Relaxed surfaces of CuCd2GaSe4 (I-42m)

Miller indices refer to the conventional cell with roughly a = 5.9 Å, c = 11.9 Å. A slab's termination, or an adsorbate's site, needn't be the most stable one. Unless it was free, the lattice is the bulk crystal's, which may come from another functional.

A (102) slab with C added as an adsorbate (CCd8Cu4Ga4Se16), relaxed in RPBE with the first 16 atoms held:
33
Lattice="5.989 0 0 0 17.0173 0 0 0 21.0075" pbc="T T F"
Se 1.363 14.797 5.723
Se 1.554 2.327 5.947
Se 1.271 6.269 5.853
Se 1.637 10.808 6.024
Cd 0.3 0.001 6.523
Cd 0.254 8.679 6.603
Cu 0.362 12.81 6.59
Ga 0.301 4.204 6.679
Cd 2.786 14.838 7.948
Cd 2.949 6.442 7.969
Cu 2.806 2.089 8.056
Ga 2.849 10.796 8.145
Se 4.445 12.698 8.135
Se 4.403 4.155 8.187
Se 4.339 0.132 8.329
Se 4.316 8.704 8.389
Se 1.272 2.064 10.115
Se 1.336 10.61 10.17
Se 1.394 6.601 10.321
Se 1.555 15.127 10.44
Ga 5.801 16.996 10.403
Cu 5.782 8.657 10.462
Cd 5.917 4.322 10.565
Cd 5.865 12.944 10.563
Cd 3.277 1.893 11.833
Ga 3.271 6.497 11.841
C 4.519 0.06 11.983
Cd 3.296 10.699 11.959
Cu 3.499 15.179 11.992
Se 4.189 4.404 12.632
Se 4.535 8.386 12.566
Se 4.338 12.956 12.733
Se 4.966 16.196 13.549

A (102) slab with C added as an adsorbate (CCd8Cu4Ga4Se16), relaxed in RPBE with the first 16 atoms held:
33
Lattice="5.989 0 0 0 17.0173 0 0 0 21.0075" pbc="T T F"
Se 1.363 14.797 5.723
Se 1.554 2.327 5.947
Se 1.271 6.269 5.853
Se 1.637 10.808 6.024
Cd 0.3 0.001 6.523
Cd 0.254 8.679 6.603
Cu 0.362 12.81 6.59
Ga 0.301 4.204 6.679
Cd 2.786 14.838 7.948
Cd 2.949 6.442 7.969
Cu 2.806 2.089 8.056
Ga 2.849 10.796 8.145
Se 4.445 12.698 8.135
Se 4.403 4.155 8.187
Se 4.339 0.132 8.329
Se 4.316 8.704 8.389
Se 1.316 2.095 10.067
Se 1.397 10.639 10.201
Ga 5.826 0.042 10.336
Se 1.453 6.566 10.327
Cu 5.855 8.724 10.412
Se 1.403 15.159 10.392
Cd 5.918 4.332 10.544
Cd 5.675 13.032 10.669
Ga 3.323 6.411 11.826
Cd 3.185 2.108 11.87
Cd 3.497 10.394 11.915
Cu 3.091 15.499 12.149
C 4.177 12.443 12.206
Se 4.733 0.138 12.522
Se 4.706 8.177 12.55
Se 4.284 4.39 12.705
Se 3.099 13.426 13.266

A (102) slab with C added as an adsorbate (CCd8Cu4Ga4Se16), relaxed in RPBE with the first 16 atoms held:
33
Lattice="5.989 0 0 0 17.0173 0 0 0 21.0075" pbc="T T F"
Se 1.363 14.797 5.723
Se 1.554 2.327 5.947
Se 1.271 6.269 5.853
Se 1.637 10.808 6.024
Cd 0.3 0.001 6.523
Cd 0.254 8.679 6.603
Cu 0.362 12.81 6.59
Ga 0.301 4.204 6.679
Cd 2.786 14.838 7.948
Cd 2.949 6.442 7.969
Cu 2.806 2.089 8.056
Ga 2.849 10.796 8.145
Se 4.445 12.698 8.135
Se 4.403 4.155 8.187
Se 4.339 0.132 8.329
Se 4.316 8.704 8.389
Se 1.359 2.092 10.088
Se 1.394 10.447 10.169
Se 1.413 6.55 10.321
Ga 5.749 0.112 10.425
Cu 5.768 8.525 10.465
Cd 5.915 4.292 10.564
Cd 5.693 12.567 10.588
Se 1.919 14.44 10.601
C 0.251 15.228 10.754
Ga 3.291 6.501 11.843
Cd 3.13 2.05 11.999
Cd 3.24 10.681 12.053
Cu 4.84 14.82 12.051
Se 4.544 8.362 12.588
Se 4.786 0.207 12.729
Se 4.249 4.452 12.684
Se 4.652 12.603 13.046
